Relaxed crystal structures

Li2Ag4In3 (C2/m), relaxed in r2SCAN:
{"group": "C2/m", "cell": {"a": 8.225, "b": 4.667, "c": 8.74, "beta": 91.34}, "sites": [["Li", "4i", 0.3321, 0, 0.7851], ["Ag", "4i", 0.0025, 0, 0.3254], ["Ag", "4i", 0.3342, 0, 0.1021], ["In", "2a", 0, 0, 0], ["In", "4i", 0.3341, 0, 0.4243]]}

K2Ag4In3 (C2/m), relaxed in r2SCAN:
{"group": "C2/m", "cell": {"a": 8.267, "b": 4.828, "c": 13.237, "beta": 89.27}, "sites": [["K", "4i", 0.3398, 0, 0.7696], ["Ag", "4i", -0.0125, 0, 0.3976], ["Ag", "4i", 0.333, 0, 0.0186], ["In", "2a", 0, 0, 0], ["In", "4i", 0.3257, 0, 0.4358]]}

Li2Au4In3 (C2/m), relaxed in r2SCAN:
{"group": "C2/m", "cell": {"a": 8.825, "b": 4.358, "c": 8.825, "beta": 101.36}, "sites": [["Li", "4i", 0.3282, 0, 0.7886], ["Au", "4i", 0.0191, 0, 0.33], ["Au", "4i", 0.3374, 0, 0.1006], ["In", "2a", 0, 0, 0], ["In", "4i", 0.3385, 0, 0.4184]]}

Na2Cu4In3 (C2/m), relaxed in r2SCAN:
{"group": "C2/m", "cell": {"a": 8.03, "b": 4.575, "c": 8.733, "beta": 91.28}, "sites": [["Na", "4i", 0.3309, 0, 0.7779], ["Cu", "4i", 0.0082, 0, 0.3639], ["Cu", "4i", 0.3328, 0, 0.084], ["In", "2a", 0, 0, 0], ["In", "4i", 0.338, 0, 0.4023]]}

Na2Ag4In3 (P-3m1), relaxed in r2SCAN:
{"group": "P-3m1", "cell": {"a": 4.862, "c": 9.025}, "sites": [["Na", "2d", "1/3", "2/3", 0.2204], ["Ag", "2c", 0, 0, 0.3393], ["Ag", "2d", "1/3", "2/3", 0.9008], ["In", "1a", 0, 0, 0], ["In", "2d", "1/3", "2/3", 0.5816]]}
